Relaxed structures: Fm-3m K2Te(111) on R-3m Ba3As2O8(0001)

1 cell of K2Te(111) on 1 of Ba3As2O8(0001), with [1-10] along [1-210]; the film is strained by +0.0% and +0.0% in the plane and +0.0% along its normal. The learned potential PET-MAD placed the film on the substrate, for up to three pairs of terminations. DFT then relaxed up to 6 Å on each side of the interface, with the rest of the substrate held and the rest of the film rigid, and the same atoms of each slab alone.

The interface (6 As, 9 Ba, 8 K, 24 O and 4 Te atoms), relaxed in r2SCAN+rVV10:
51
Lattice="5.7519 0 0 -2.8759 4.9813 0 0 0 51.2" pbc="T T F"
Ba -2.872 4.979 6.69
O 2.861 0.076 7.118
O 4.256 2.444 7.125
O 1.511 2.469 7.128
As 2.876 1.66 7.718
O 2.876 4.978 9.146
Ba 0.002 3.325 9.204
O 2.876 1.651 9.414
As 0 0 10.839
O 0 1.603 11.395
O -1.488 4.18 11.395
O 1.488 4.18 11.395
Ba 2.876 1.66 11.963
Ba 0 3.321 13.61
O 1.388 0.801 14.178
O 4.364 0.801 14.178
O 2.876 3.378 14.178
As 0 0 14.758
O 0 3.321 16.189
Ba 2.876 1.66 16.321
O 0 0 16.452
As 0 3.321 17.883
O -1.388 2.519 18.463
O 1.388 2.519 18.463
O 0 4.924 18.463
Ba 0 0 19.031
Ba 2.876 1.66 20.678
O -0.001 1.72 21.233
O -1.386 4.122 21.234
O 1.387 4.121 21.235
As 0 3.321 21.79
O 2.874 1.659 23.293
Ba 0.001 0.001 23.418
O -0.002 3.319 23.474
As 2.876 1.661 24.984
O 1.5 0.865 25.574
O 4.254 0.867 25.572
O 2.875 3.251 25.572
Ba 0 3.321 25.982
K -2.874 4.98 27.788
Te 0.002 3.319 29.384
K 2.878 1.659 30.481
K -0.003 3.317 32.861
Te 2.873 1.657 34.035
K 2.873 4.978 35.208
K 2.873 1.657 37.556
Te 2.873 4.978 38.73
K -0.003 3.317 39.904
K 0.005 0.006 42.238
Te -0.003 3.318 43.451
K 2.872 1.66 44.556

The strained slab of Fm-3m K2Te(111) alone (8 K and 4 Te atoms), relaxed in r2SCAN+rVV10:
12
Lattice="5.7519 0 0 -2.8759 4.9813 0 0 0 30.24" pbc="T T F"
K 2.871 4.974 6.959
Te -0.005 3.32 8.054
K 2.874 1.656 9.267
K -0.011 3.314 11.586
Te 2.865 1.653 12.76
K 2.865 4.974 13.934
K 2.865 1.653 16.281
Te 2.865 4.974 17.455
K -0.011 3.314 18.629
K 5.749 0.002 20.963
Te -0.011 3.315 22.176
K 2.864 1.656 23.281
